Relaxed structures from a DFT study of these cases:
- an O vacancy with added 2 F near the interface of amorphous SiO2 on amorphous InGaZnO4
- an O vacancy near the interface of amorphous SiO2 on amorphous InGaZnO4

They can include metastable forms and reference structures, such as a clean host or a free molecule. Learned potentials proposed many of the starting structures, and made any amorphous part.

A periodic cell (F2Ga20In20O149Si35Zn20), relaxed in r2SCAN:
246
Lattice="11 0 0 0 11 0 0 0 26.3236" pbc="T T T"
O 6.872 4.559 0.003
O 4.773 10.313 0.041
O 7.643 9.987 0.134
Si 9.338 10.09 0.063
O 9.789 0.559 0.405
O 6.746 1.911 0.479
O 1.55 7.513 0.525
Zn 8.865 2.142 0.643
O 4.645 3.771 0.607
Zn 0.472 5.81 0.56
Ga 6.304 0.164 0.726
O 2.168 2.529 0.723
O 2.129 10.454 0.821
In 5.411 5.825 0.944
O 9.569 6.054 0.982
O 10.012 9.05 1.14
O 6.649 7.498 1.155
In 8.647 7.588 1.898
Ga 0.919 8.75 1.904
Zn 3.014 3.903 1.981
In 1.928 1.038 2.193
O 9.052 3.304 2.153
O 1.099 4.783 2.176
O 6.065 10.789 2.483
O 4.302 5.449 2.689
Zn 4.628 9.399 2.692
Ga 10.703 3.674 2.824
O 2.706 8.485 2.838
O 5.989 2.887 3.148
O 10.952 7.526 3.091
O 0.73 10.268 3.154
O 0.446 2.058 3.26
O 3.535 10.949 3.337
O 3.153 2.533 3.418
Zn 7.857 2.59 3.455
O 8.158 8.569 3.653
Ga 5.567 4.552 3.788
Zn 3.67 7.026 3.756
Zn 7.461 10.336 3.814
O 7.02 5.688 3.887
Zn 0.831 5.965 3.876
In 5.058 1.239 4.017
O 8.556 0.911 4.152
Ga 2.262 9.877 4.151
O 5.129 8.265 4.254
O 10.351 4.636 4.42
In 10.641 0.658 4.594
Zn 6.843 7.458 4.849
In 9.962 8.244 4.792
O 2.41 6.214 4.969
Ga 2.55 2.218 5.152
O 6.244 10.927 5.263
O 1.719 0.569 5.395
O 4.775 4.612 5.437
In 8.403 4.996 5.361
O 7.318 3.204 5.526
O 2.626 9.076 5.725
O 10.147 10.003 5.764
O 4.225 1.849 5.918
O 8.617 7.002 5.862
Zn 5.077 9.393 5.935
O 1.814 3.635 6.068
O 0.226 7.173 6.142
O 10.156 1.938 6.213
Zn 10.882 3.737 6.193
In 7.971 1.264 6.279
Ga 3.136 4.969 6.271
Ga 1.968 7.562 6.529
Ga 5.621 3.541 6.749
O 6.209 7.98 6.88
O 9.519 4.817 7.224
In 2.068 10.553 7.284
O 3.196 6.464 7.418
O 6.178 1.878 7.535
Ga 10.009 6.69 7.483
O 6.584 4.935 7.648
O 4.28 10.157 7.557
Ga 4.581 0.977 7.717
Zn 9.938 9.986 7.699
O 3.936 3.953 7.781
O 7.942 10.671 7.767
Ga 7.47 8.824 7.923
Zn 5.329 6.544 8.035
Zn 10.527 1.791 8.228
O 1.698 8.667 8.242
O 2.834 1.293 8.341
O 8.623 2.23 8.301
O 9.218 8.22 8.256
O 0.349 0.055 8.396
Ga 7.976 3.994 8.531
Ga 2.566 3.084 8.637
O 0.404 6.215 8.737
O 0.725 3.312 8.819
Ga 7.099 1.215 9.183
In 2.313 6.994 9.434
O 4.471 7.527 9.541
O 5.208 0.636 9.636
Ga 10.805 4.733 9.617
O 6.86 8.879 9.658
In 4.831 9.548 9.731
O 6.849 3.089 9.844
O 8.958 4.979 9.768
Zn 1.032 9.624 9.983
O 3.36 3.076 10.388
Zn 5.204 3.841 10.535
O 7.821 0.515 10.744
O 3.251 5.694 10.749
O 2.974 10.088 10.769
O 10.392 10.23 10.778
O 6.164 5.652 10.86
In 8.47 9.423 10.86
In 3.258 1.095 11.017
Ga 7.987 5.744 11.172
O 1.412 8.019 11.17
O 9.872 2.438 11.283
O 0.397 4.981 11.353
Ga 4.716 6.665 11.392
Zn 2.241 4.264 11.517
O 8.935 7.249 11.613
Ga 10.644 0.825 11.704
In 7.838 2.415 11.675
O 1.354 1.467 11.931
O 5.777 2.699 12.216
O 4.777 8.41 12.177
In 0.186 6.897 12.425
O 8.071 4.401 12.464
Zn 10.233 3.927 12.576
O 7.527 9.396 12.717
In 2.725 8.852 12.799
O 3.69 1.394 13.107
O 4.537 5.495 13.124
O 9.955 0.029 13.302
O 2.309 4.128 13.424
O 6.005 0.343 13.493
Si 5.219 1.784 13.498
O 2.222 6.806 13.499
Zn 8.386 7.786 13.536
Ga 5.737 9.443 13.52
Zn 7.984 0.104 13.629
O 10.27 8.365 13.675
In 6.334 4.426 13.751
O 10.204 5.608 13.758
O 1.336 10.043 13.769
O 8.219 2.019 13.944
In 1.819 2.095 13.94
Si 3.084 5.479 13.947
O 10.782 2.759 14.067
Si 10.784 9.844 14.097
O 7.17 6.255 14.383
O 4.045 9.535 14.485
O 5.449 2.822 14.705
Si 9.416 2.545 14.918
F 4.842 7.105 15.025
O 6.778 8.727 14.953
Si 9.89 5.36 15.308
Si 6.384 7.248 15.396
O 8.955 4.034 15.459
O 3.23 5.326 15.552
O 10.287 10.043 15.64
O 2.22 2.111 15.898
F 9.177 6.622 15.966
O 0.248 5.19 16.145
Si 4.069 9.9 16.081
O 9.741 1.582 16.173
O 5.326 10.907 16.245
O 7.893 10.841 16.533
Si 9.499 0.043 16.624
O 2.723 10.619 16.605
O 6.431 6.984 16.981
Si 2.481 1.15 17.136
Si 3.524 5.019 17.1
O 4.372 8.675 17.089
O 4.669 3.898 17.195
Si 6.51 0.271 17.265
O 6.402 1.864 17.524
Si 0.643 5.248 17.696
O 2.126 4.612 17.828
Si 5.143 7.49 17.867
O 3.788 1.58 18.016
Si 5.046 2.59 18.045
O 4.107 6.266 17.964
O 10.011 10.77 18.121
O 1.238 1.176 18.176
O 0.666 6.804 18.19
O 10.538 4.451 18.569
O 6.389 10.519 18.697
Si 10.952 0.734 19.02
O 5.739 8.039 19.28
O 10.012 1.995 19.408
O 5.38 3.027 19.57
Si 1.165 7.295 19.639
O 2.599 8.052 19.561
Si 10.288 3.511 19.855
Si 5.823 9.573 19.866
O 4.295 9.914 20.302
O 0.148 8.335 20.36
O 0.406 10.97 20.355
O 3.094 3.93 20.51
O 1.339 5.983 20.56
O 0.614 3.481 20.767
Si 4.671 3.802 20.771
O 9.055 4.077 20.761
Si 3.304 8.762 20.841
O 5.226 5.321 20.9
Si 1.75 4.54 21.132
Si 0.591 9.643 21.233
O 6.676 9.746 21.223
O 4.049 7.626 21.732
O 2.133 9.458 21.704
Si 5.008 6.383 22.095
O 4.906 3.003 22.151
Si 8.781 3.922 22.346
O 6.482 6.921 22.425
O 7.5 2.989 22.607
O 10.754 9.786 22.584
O 1.902 4.74 22.723
Si 6.704 10.32 22.758
O 6.025 0.786 22.88
O 8.89 7.993 22.855
O 10.131 3.38 23.041
Si 6.071 2.379 23.069
O 8.511 5.366 23.1
O 8.284 10.562 23.077
Si 7.836 6.853 23.257
O 4.37 5.573 23.373
Si 9.411 9.452 23.369
O 6.046 9.309 23.811
Si 2.914 5.071 23.922
O 5.758 2.806 24.599
Si 10.57 3.419 24.604
O 0.749 2.34 24.824
O 2.977 3.705 24.802
O 2.353 6.356 24.752
O 7.562 6.924 24.861
O 9.733 9.45 24.947
O 3.006 0.933 25.125
O 2.839 9.1 25.08
O 10.913 4.916 25.176
Si 2.256 2.375 25.434
O 9.141 3.159 25.366
In 6.177 8.465 25.642
In 8.707 5.253 25.653
Si 2.754 7.594 25.721
Si 3.168 10.489 25.897
Si 5.951 3.209 26.151
O 4.304 7.297 26.204

A periodic cell (F2Ga20In20O149Si35Zn20), relaxed in r2SCAN:
246
Lattice="11 0 0 0 11 0 0 0 26.3236" pbc="T T T"
O 6.871 4.542 0.017
O 7.629 9.966 0.142
Si 9.324 10.08 0.088
O 4.742 10.289 0.086
O 9.763 0.549 0.447
O 6.727 1.89 0.446
O 1.539 7.478 0.518
Zn 8.842 2.143 0.642
O 4.636 3.749 0.601
Zn 0.447 5.785 0.585
Ga 6.291 0.146 0.727
O 2.152 2.501 0.732
O 2.081 10.422 0.807
In 5.405 5.804 0.941
O 9.542 6.027 0.996
O 6.636 7.483 1.169
O 9.998 9.032 1.157
In 8.635 7.575 1.909
Ga 0.92 8.732 1.89
Zn 3.001 3.884 1.974
In 1.894 1.005 2.195
O 9.047 3.251 2.198
O 1.072 4.744 2.193
O 6.075 10.777 2.488
O 4.309 5.416 2.685
Zn 4.628 9.376 2.677
O 2.712 8.461 2.821
Ga 10.697 3.629 2.866
O 10.958 7.487 3.078
O 0.733 10.251 3.134
O 6.012 2.857 3.161
O 0.45 2.027 3.317
O 3.52 10.931 3.299
O 3.147 2.539 3.426
Zn 7.867 2.503 3.493
Zn 3.669 7.003 3.74
O 8.173 8.559 3.68
Ga 5.571 4.525 3.782
O 7.034 5.647 3.901
Zn 0.813 5.928 3.899
Zn 7.411 10.297 3.874
In 5.042 1.21 3.983
Ga 2.257 9.848 4.137
O 8.565 0.834 4.236
O 5.143 8.226 4.235
O 10.377 4.551 4.498
In 10.654 0.621 4.653
In 9.977 8.203 4.786
O 2.427 6.152 4.934
Zn 6.836 7.414 4.868
Ga 2.573 2.226 5.158
O 6.157 10.894 5.27
O 1.772 0.571 5.366
O 4.784 4.609 5.441
In 8.418 4.965 5.37
O 7.31 3.173 5.563
O 2.668 9.018 5.694
O 10.614 9.854 5.771
O 4.281 1.913 5.888
O 8.611 6.984 5.86
Zn 5.024 9.315 5.941
O 0.209 7.024 6.095
O 10.132 1.88 6.296
O 1.884 3.577 6.254
Zn 10.89 3.673 6.322
Ga 3.175 4.998 6.28
In 7.947 1.26 6.351
Ga 1.913 7.538 6.51
Ga 5.649 3.524 6.718
O 6.21 7.931 6.905
In 1.995 10.5 7.226
O 9.467 4.79 7.273
O 3.044 6.409 7.44
O 8.189 10.501 7.428
Ga 10.014 6.646 7.493
O 4.26 10.15 7.548
Ga 4.523 0.972 7.62
O 6.15 1.839 7.587
O 6.606 4.931 7.638
Zn 10.057 9.841 7.644
Ga 7.523 8.828 7.822
O 4.019 3.916 7.878
O 2.762 1.271 8.142
O 1.599 8.636 8.177
Zn 10.381 1.677 8.33
O 9.219 8.139 8.286
O 8.506 2.233 8.421
Ga 2.413 3.032 8.42
Zn 5.669 6.618 8.366
O 0.337 0.015 8.451
Ga 7.976 4.04 8.564
O 0.578 3.269 8.714
O 0.377 6.178 8.757
Ga 6.827 1.477 9.38
In 2.302 6.97 9.396
O 4.366 7.633 9.504
O 6.837 9.092 9.528
Ga 10.783 4.689 9.622
O 5.049 0.721 9.662
In 4.761 9.62 9.684
Zn 4.852 4.109 9.817
O 6.636 3.308 9.89
O 8.951 4.91 9.889
Zn 0.988 9.652 9.981
O 3.153 3.016 10.205
O 6.283 6.105 10.428
O 3.495 5.551 10.55
O 2.89 10.116 10.742
O 7.713 0.713 10.802
In 8.398 9.628 10.771
O 10.349 10.313 10.811
In 3.195 1.124 10.988
O 1.429 7.999 11.103
Ga 7.949 5.858 11.181
O 0.53 4.983 11.284
Ga 4.775 6.708 11.335
O 9.816 2.514 11.366
Zn 2.354 4.253 11.447
O 9.001 7.295 11.627
In 7.778 2.689 11.744
Ga 10.613 0.887 11.772
O 1.309 1.567 11.944
O 4.759 8.44 12.113
O 5.754 2.529 12.336
In 0.159 6.897 12.335
O 7.672 4.646 12.533
Zn 10.615 3.821 12.586
O 7.55 9.512 12.648
In 2.718 8.9 12.771
O 3.645 1.157 13.068
O 4.537 5.598 13.071
O 9.939 0.053 13.348
O 2.367 4.117 13.349
O 2.2 6.82 13.422
Zn 7.948 0.24 13.508
Si 5.151 1.583 13.541
Zn 8.513 7.979 13.465
Ga 5.77 9.294 13.5
O 5.988 0.186 13.645
O 10.291 5.481 13.644
O 10.395 8.385 13.661
O 1.362 10.142 13.748
O 8.222 2.121 13.947
In 6.046 4.226 13.873
Si 3.072 5.514 13.889
In 1.913 2.046 13.976
O 10.855 2.65 14.111
Si 10.822 9.883 14.111
O 6.856 8.026 14.468
O 4.075 9.433 14.493
O 5.159 2.579 14.79
Si 9.458 2.533 14.937
Si 9.908 5.381 15.203
F 4.716 7.131 15.206
O 6.688 5.441 15.332
O 9.114 4.018 15.511
O 3.203 5.286 15.483
F 9.033 6.674 15.549
Si 6.273 6.938 15.528
O 10.312 10.015 15.657
O 2.162 2.26 15.95
O 0.201 5.477 16.141
Si 4.01 9.877 16.073
O 9.681 1.528 16.178
O 5.375 10.715 16.285
O 2.702 10.753 16.407
O 7.893 10.727 16.608
Si 9.492 10.991 16.648
Si 3.512 5.038 17.048
O 6.393 7.466 17.047
Si 2.473 1.213 17.107
O 4.604 3.873 17.173
O 4.058 8.733 17.214
Si 6.505 0.207 17.308
O 6.379 1.814 17.479
Si 0.614 5.37 17.687
O 2.092 4.722 17.781
O 4.168 6.266 17.889
Si 5.019 7.631 17.907
O 3.798 1.547 17.997
Si 5.042 2.579 18.006
O 10.036 10.753 18.141
O 1.258 1.158 18.173
O 0.637 6.893 18.263
O 10.535 4.502 18.53
O 6.343 10.551 18.783
Si 10.967 0.744 19.019
O 10.027 2.023 19.357
O 5.564 8.102 19.371
O 5.389 3.056 19.523
Si 1.15 7.34 19.717
O 2.589 8.088 19.658
Si 10.295 3.541 19.809
Si 5.757 9.621 19.954
O 0.418 0.009 20.374
O 0.126 8.371 20.438
O 3.096 3.957 20.46
O 4.253 9.992 20.456
O 1.324 6.007 20.607
O 0.619 3.498 20.725
Si 4.675 3.83 20.727
O 9.068 4.089 20.738
O 5.206 5.356 20.893
Si 3.28 8.8 20.948
Si 1.756 4.545 21.116
Si 0.568 9.696 21.284
O 6.663 9.751 21.282
O 4.019 7.644 21.824
O 2.091 9.482 21.8
O 4.912 3.021 22.104
Si 4.993 6.392 22.114
Si 8.786 3.931 22.322
O 6.469 6.934 22.439
O 7.503 2.998 22.579
O 10.693 9.878 22.604
O 1.925 4.689 22.712
Si 6.661 10.336 22.81
O 5.995 0.809 22.895
O 8.876 8.018 22.872
Si 6.065 2.405 23.043
O 10.129 3.386 23.034
O 8.514 5.377 23.076
O 8.23 10.574 23.17
Si 7.833 6.859 23.254
O 4.38 5.545 23.383
Si 9.381 9.477 23.405
Si 2.919 5.039 23.919
O 5.975 9.333 23.853
O 5.754 2.85 24.57
Si 10.559 3.41 24.601
O 2.349 6.327 24.738
O 0.734 2.327 24.828
O 2.968 3.679 24.812
O 7.556 6.915 24.861
O 9.737 9.446 24.974
O 2.991 0.907 25.135
O 2.832 9.07 25.082
O 10.899 4.905 25.183
Si 2.242 2.35 25.44
O 9.129 3.147 25.361
In 8.698 5.246 25.647
Si 2.743 7.56 25.714
In 6.161 8.444 25.654
Si 3.145 10.459 25.904
Si 5.94 3.2 26.134
O 4.294 7.266 26.202

A periodic cell (F2Ga20In20O149Si35Zn20), relaxed in r2SCAN:
246
Lattice="11 0 0 0 11 0 0 0 26.3236" pbc="T T T"
O 6.886 4.559 0.032
O 4.764 10.311 0.04
Si 9.328 10.084 0.092
O 7.635 9.983 0.153
O 9.777 0.561 0.396
O 6.723 1.904 0.409
O 1.551 7.502 0.521
Zn 8.851 2.148 0.604
O 4.638 3.78 0.573
Zn 0.478 5.797 0.557
Ga 6.287 0.166 0.723
O 2.17 2.524 0.713
O 2.123 10.452 0.817
In 5.41 5.818 0.957
O 9.58 6.049 0.984
O 6.669 7.475 1.146
O 10.003 9.057 1.179
In 8.657 7.569 1.919
Ga 0.917 8.735 1.915
Zn 3.007 3.894 1.983
O 9.041 3.29 2.131
In 1.928 1.032 2.192
O 1.086 4.766 2.171
O 6.061 10.782 2.48
O 4.298 5.427 2.693
Zn 4.628 9.388 2.708
Ga 10.686 3.658 2.821
O 2.706 8.472 2.836
O 5.973 2.862 3.133
O 10.945 7.513 3.103
O 0.433 2.043 3.248
O 0.733 10.259 3.153
O 3.533 10.938 3.343
O 3.136 2.525 3.424
Zn 7.85 2.579 3.443
O 8.14 8.537 3.668
Ga 5.561 4.525 3.795
Zn 3.657 7.008 3.765
Zn 7.461 10.312 3.81
O 7.014 5.658 3.907
Zn 0.82 5.942 3.876
In 5.064 1.215 4.029
O 8.551 0.893 4.134
Ga 2.259 9.864 4.154
O 5.122 8.241 4.264
O 10.341 4.612 4.427
In 10.636 0.64 4.582
In 9.938 8.212 4.81
Zn 6.827 7.421 4.878
O 2.405 6.171 4.956
Ga 2.547 2.199 5.16
O 6.247 10.89 5.265
O 1.712 0.549 5.398
O 4.769 4.575 5.446
In 8.386 4.969 5.406
O 7.318 3.168 5.496
O 2.594 9.04 5.72
O 10.109 9.992 5.752
O 4.219 1.824 5.918
O 8.596 6.977 5.886
Zn 5.077 9.344 5.957
O 1.834 3.591 6.142
O 0.192 7.131 6.147
O 10.158 1.927 6.199
Zn 10.89 3.73 6.196
In 7.977 1.24 6.262
Ga 3.143 4.956 6.292
Ga 1.926 7.535 6.529
Ga 5.633 3.51 6.747
O 6.21 7.932 6.918
O 9.532 4.795 7.256
In 2.071 10.53 7.285
O 3.037 6.393 7.449
O 6.186 1.841 7.506
Ga 10.002 6.672 7.521
O 4.26 10.138 7.541
O 6.66 4.885 7.611
Ga 4.58 0.954 7.712
Zn 9.948 9.975 7.684
O 3.989 3.932 7.829
O 7.928 10.662 7.782
Ga 7.468 8.816 7.916
Zn 10.538 1.787 8.215
O 1.655 8.656 8.23
O 2.832 1.286 8.35
O 8.636 2.194 8.3
Zn 5.581 6.459 8.29
O 9.217 8.228 8.254
O 0.344 0.049 8.39
Ga 2.546 3.086 8.609
Ga 8.003 3.95 8.568
O 0.709 3.311 8.842
O 0.341 6.227 8.822
Ga 7.111 1.147 9.149
In 2.308 6.97 9.419
O 4.445 7.518 9.499
O 5.213 0.597 9.607
Ga 10.774 4.717 9.665
O 6.858 8.823 9.66
In 4.826 9.521 9.749
O 6.819 3.014 9.809
O 8.926 4.915 9.853
Zn 1.014 9.611 9.956
O 3.321 3.076 10.385
Zn 5.157 3.807 10.355
O 6.11 5.622 10.485
O 7.814 0.469 10.733
O 2.941 10.085 10.73
O 3.234 5.696 10.775
In 8.495 9.399 10.811
O 10.406 10.229 10.808
In 3.216 1.087 10.963
O 1.42 8.017 11.139
Ga 7.879 5.791 11.224
O 9.803 2.406 11.321
O 0.387 4.926 11.416
Ga 4.768 6.629 11.351
O 9.082 7.253 11.459
In 7.76 2.389 11.644
Zn 2.251 4.263 11.572
Ga 10.629 0.821 11.728
O 1.325 1.517 11.914
O 4.772 8.421 12.071
O 5.704 2.557 12.188
In 0.155 6.889 12.336
O 7.934 4.354 12.464
Zn 10.128 3.905 12.564
F 6.883 6.685 12.687
In 2.731 8.844 12.731
O 7.561 9.436 12.72
O 3.634 1.214 13.072
O 4.551 5.612 13.114
O 9.989 0.03 13.358
Zn 8.464 7.837 13.37
O 5.965 0.189 13.533
Si 5.162 1.617 13.468
O 2.395 4.145 13.512
O 2.171 6.82 13.471
Ga 5.813 9.216 13.489
Zn 7.966 0.135 13.602
In 6.176 4.311 13.747
O 10.004 5.656 13.735
O 10.331 8.347 13.669
O 1.389 10.037 13.77
In 1.838 2.075 13.918
Si 3.11 5.565 13.936
O 8.223 2.012 13.993
O 10.796 2.809 14.081
Si 10.837 9.827 14.109
O 4.177 9.201 14.511
O 5.322 2.652 14.673
O 6.957 8.139 14.804
Si 9.452 2.493 14.941
Si 9.828 5.32 15.27
O 6.54 5.457 15.366
O 3.434 5.634 15.531
O 9.039 3.966 15.581
O 10.352 9.97 15.67
Si 6.992 6.88 15.777
O 2.151 1.992 15.89
F 8.785 6.567 15.886
O 0.127 5.553 16.145
Si 4.14 9.711 16.066
O 9.796 1.504 16.167
O 5.424 10.674 16.243
O 2.808 10.501 16.506
O 7.937 10.755 16.548
Si 9.544 10.973 16.637
Si 3.616 5.088 17.041
Si 2.518 1.009 17.082
O 4.539 3.785 17.057
O 4.358 8.483 17.089
Si 6.543 0.197 17.264
O 6.688 7.242 17.296
O 6.384 1.798 17.44
O 2.135 4.809 17.667
Si 0.649 5.431 17.67
Si 5.024 2.542 17.945
O 3.827 1.459 17.95
O 4.365 6.135 18.039
Si 5.234 7.485 17.996
O 1.322 0.967 18.173
O 0.659 6.951 18.237
O 10.018 10.731 18.154
O 10.6 4.534 18.515
O 6.408 10.514 18.732
Si 10.99 0.703 19.013
O 10.117 2.045 19.272
O 5.367 3.083 19.441
O 5.669 8.087 19.437
O 2.627 8.121 19.609
Si 1.188 7.377 19.696
Si 10.351 3.548 19.778
Si 5.831 9.637 19.951
O 0.361 0.027 20.422
O 3.123 3.988 20.444
O 0.169 8.39 20.441
O 4.313 9.999 20.407
O 1.363 6.024 20.549
O 0.658 3.515 20.712
Si 4.704 3.839 20.687
O 9.103 4.07 20.689
O 5.255 5.356 20.878
Si 3.325 8.822 20.906
Si 1.786 4.575 21.103
Si 0.6 9.708 21.305
O 6.723 9.819 21.273
O 4.037 7.648 21.779
O 2.148 9.527 21.754
O 4.954 3.003 22.045
Si 5.018 6.401 22.09
Si 8.816 3.948 22.279
O 6.484 6.962 22.419
O 7.533 3.015 22.538
O 1.935 4.747 22.694
O 10.774 9.832 22.662
O 8.891 8.036 22.846
Si 6.73 10.369 22.818
O 6.049 0.832 22.93
Si 6.099 2.433 23.026
O 10.155 3.409 23.001
O 8.538 5.401 22.997
Si 7.854 6.869 23.225
O 8.306 10.603 23.154
O 4.393 5.56 23.354
Si 9.419 9.471 23.415
O 6.056 9.341 23.84
Si 2.935 5.065 23.909
O 5.779 2.921 24.537
Si 10.568 3.433 24.574
O 2.375 6.346 24.745
O 0.741 2.349 24.812
O 2.977 3.691 24.776
O 7.581 6.904 24.832
O 9.727 9.407 24.991
O 2.994 0.925 25.114
O 2.836 9.091 25.078
O 10.907 4.926 25.16
O 9.132 3.167 25.322
Si 2.25 2.37 25.424
In 6.193 8.452 25.65
In 8.709 5.258 25.659
Si 2.76 7.586 25.722
Si 3.162 10.483 25.894
Si 5.949 3.23 26.116
O 4.311 7.295 26.209

A periodic cell (F2Ga20In20O149Si35Zn20), relaxed in HSE06:
246
Lattice="11 0 0 0 11 0 0 0 26.3236" pbc="T T T"
O 6.886 4.556 0.014
Si 9.342 10.078 0.036
O 7.65 9.971 0.134
O 9.786 0.55 0.346
O 6.743 1.903 0.462
O 1.572 7.521 0.535
Zn 8.872 2.137 0.599
O 4.662 3.773 0.581
Zn 0.462 5.827 0.569
Ga 6.306 0.154 0.716
O 2.193 2.523 0.721
O 2.195 10.477 0.834
In 5.41 5.817 0.93
O 9.558 6.076 0.981
O 6.662 7.474 1.11
O 10.023 9.055 1.123
In 8.639 7.623 1.861
Ga 0.939 8.741 1.93
Zn 3.017 3.893 1.986
O 9.067 3.261 2.143
In 1.948 1.037 2.203
O 1.081 4.769 2.176
O 6.057 10.777 2.471
O 4.316 5.441 2.683
Zn 4.627 9.406 2.749
Ga 10.705 3.645 2.825
O 2.723 8.49 2.863
O 10.972 7.534 3.11
O 0.752 10.272 3.145
O 5.979 2.862 3.183
O 0.447 2.032 3.262
O 3.138 2.528 3.433
Zn 7.855 2.576 3.444
O 3.537 10.954 3.388
O 8.166 8.573 3.623
Ga 5.556 4.533 3.801
Zn 3.67 7.016 3.776
Zn 7.466 10.344 3.808
O 7.008 5.653 3.893
Zn 0.822 5.945 3.875
In 5.054 1.232 4.054
O 8.557 0.914 4.178
Ga 2.254 9.879 4.176
O 5.133 8.254 4.298
O 10.341 4.607 4.418
In 10.638 0.652 4.607
Zn 6.855 7.445 4.824
In 9.945 8.215 4.795
O 2.401 6.201 4.977
Ga 2.541 2.204 5.168
O 6.252 10.929 5.266
O 1.702 0.563 5.422
In 8.403 4.986 5.353
O 4.764 4.596 5.451
O 7.32 3.207 5.553
O 2.569 9.068 5.747
O 10.132 9.983 5.733
O 8.589 6.984 5.817
O 4.207 1.833 5.934
Zn 5.121 9.397 5.984
O 1.806 3.623 6.084
O 10.149 1.921 6.23
Zn 10.868 3.724 6.194
O 0.201 7.147 6.159
In 7.96 1.27 6.296
Ga 3.123 4.961 6.28
Ga 1.938 7.55 6.546
Ga 5.621 3.547 6.773
O 6.224 8.004 6.954
O 9.5 4.82 7.225
In 2.064 10.543 7.309
O 3.154 6.449 7.435
O 6.162 1.88 7.549
Ga 10.008 6.669 7.513
O 4.249 10.171 7.567
Ga 4.562 0.985 7.741
O 6.571 4.922 7.689
Zn 9.914 9.969 7.664
O 3.92 3.949 7.789
O 7.925 10.68 7.794
Zn 5.326 6.559 8.04
Ga 7.466 8.839 8.02
Zn 10.524 1.78 8.246
O 9.206 8.2 8.226
O 8.615 2.216 8.314
O 1.666 8.657 8.258
O 0.327 0.027 8.395
O 2.815 1.306 8.37
Ga 7.982 3.979 8.539
Ga 2.547 3.098 8.647
O 0.395 6.204 8.786
O 0.709 3.316 8.863
Ga 7.094 1.2 9.201
In 2.299 7.016 9.451
O 4.448 7.55 9.53
O 5.19 0.638 9.639
Ga 10.809 4.734 9.684
O 6.854 8.932 9.749
O 8.959 4.967 9.784
In 4.802 9.567 9.781
O 6.865 3.077 9.859
Zn 0.928 9.627 9.983
O 3.343 3.128 10.401
Zn 5.222 3.838 10.531
O 2.906 10.156 10.749
O 7.75 0.515 10.805
O 6.122 5.67 10.834
O 3.208 5.781 10.848
O 10.322 10.279 10.824
In 3.199 1.145 11.008
Ga 7.942 5.759 11.134
In 8.394 9.474 11.056
O 1.389 8.04 11.187
O 9.826 2.456 11.322
O 0.396 4.984 11.438
Ga 4.713 6.733 11.381
Zn 2.274 4.295 11.603
O 8.84 7.284 11.567
In 7.809 2.409 11.713
Ga 10.617 0.859 11.767
O 1.324 1.549 11.95
O 4.716 8.528 12.051
O 5.776 2.74 12.21
O 8.041 4.444 12.467
In 0.344 6.857 12.541
Zn 10.139 3.974 12.604
In 2.666 8.985 12.729
O 7.503 9.324 13.002
O 3.679 1.49 13.074
O 4.659 5.714 13.233
O 9.867 0.032 13.331
O 5.952 0.361 13.499
Si 5.214 1.832 13.476
O 2.449 4.23 13.527
Zn 8.534 7.621 13.485
Ga 5.615 9.428 13.493
O 2.281 6.897 13.551
O 10.354 8.38 13.61
O 1.285 10.176 13.686
Zn 7.902 0.093 13.846
In 6.376 4.513 13.83
O 10.152 5.696 13.862
O 8.223 2.021 13.956
In 1.836 2.156 13.95
O 10.791 2.788 14.044
Si 3.195 5.612 14.009
Si 10.772 9.874 14.071
O 3.864 9.672 14.405
O 7.384 6.233 14.523
O 5.475 2.873 14.676
O 5.791 8.237 14.844
Si 9.445 2.508 14.908
Si 9.936 5.277 15.401
O 8.992 3.964 15.492
O 3.461 5.592 15.608
Si 6.88 7.374 15.56
O 10.338 10.018 15.636
F 8.158 8.333 15.699
O 2.196 2.041 15.896
Si 4.027 9.799 16.028
O 9.802 1.536 16.139
O 0.371 5.066 16.096
O 5.351 10.722 16.247
F 9.273 6.33 16.372
O 7.897 10.871 16.424
Si 9.519 0.011 16.595
O 2.744 10.564 16.645
O 6.385 6.899 16.999
O 4.229 8.513 16.996
Si 2.476 1.091 17.135
O 4.702 3.871 17.131
Si 3.615 5.045 17.121
Si 6.512 0.23 17.223
O 6.365 1.818 17.444
Si 0.723 5.192 17.66
O 2.209 4.573 17.772
Si 5.108 7.463 17.843
O 3.78 1.569 17.992
Si 5.04 2.568 18.002
O 4.169 6.193 18.112
O 0.735 6.75 18.142
O 9.961 10.754 18.111
O 1.236 1.096 18.177
O 10.62 4.404 18.539
O 6.465 10.53 18.679
Si 10.936 0.689 19.01
O 5.741 8.088 19.206
O 10.035 1.975 19.394
O 5.386 3.021 19.517
O 2.621 8.053 19.516
Si 1.212 7.259 19.594
Si 10.331 3.487 19.834
Si 5.845 9.594 19.832
O 0.182 8.277 20.326
O 4.313 9.929 20.256
O 0.35 10.911 20.347
O 3.121 3.878 20.541
O 1.408 5.948 20.507
Si 4.705 3.776 20.748
O 9.098 4.062 20.729
O 0.643 3.46 20.761
Si 3.33 8.766 20.788
O 5.241 5.298 20.88
Si 1.778 4.517 21.128
Si 0.604 9.587 21.207
O 6.682 9.754 21.196
O 2.157 9.453 21.649
O 4.08 7.628 21.67
O 4.981 2.97 22.112
Si 5.01 6.373 22.057
Si 8.817 3.914 22.314
O 6.48 6.902 22.405
O 7.561 2.953 22.579
O 10.8 9.694 22.581
O 1.891 4.759 22.714
Si 6.751 10.309 22.734
O 8.892 7.965 22.826
O 6.08 0.772 22.901
O 10.165 3.398 23.028
O 8.513 5.351 23.046
O 8.338 10.539 23.009
Si 6.131 2.366 23.054
Si 7.839 6.827 23.224
O 4.351 5.58 23.332
Si 9.434 9.412 23.341
O 6.118 9.29 23.789
Si 2.908 5.084 23.909
O 5.809 2.828 24.572
Si 10.579 3.449 24.594
O 0.751 2.371 24.84
O 2.976 3.718 24.788
O 2.365 6.367 24.751
O 7.571 6.893 24.827
O 9.716 9.419 24.924
O 3 0.943 25.108
O 2.841 9.109 25.084
O 10.903 4.943 25.173
O 9.149 3.188 25.346
Si 2.264 2.386 25.431
In 6.195 8.453 25.616
In 8.709 5.265 25.659
Si 2.765 7.604 25.722
Si 3.191 10.505 25.883
Si 5.97 3.21 26.133
O 4.316 7.298 26.192
O 4.802 10.328 26.301
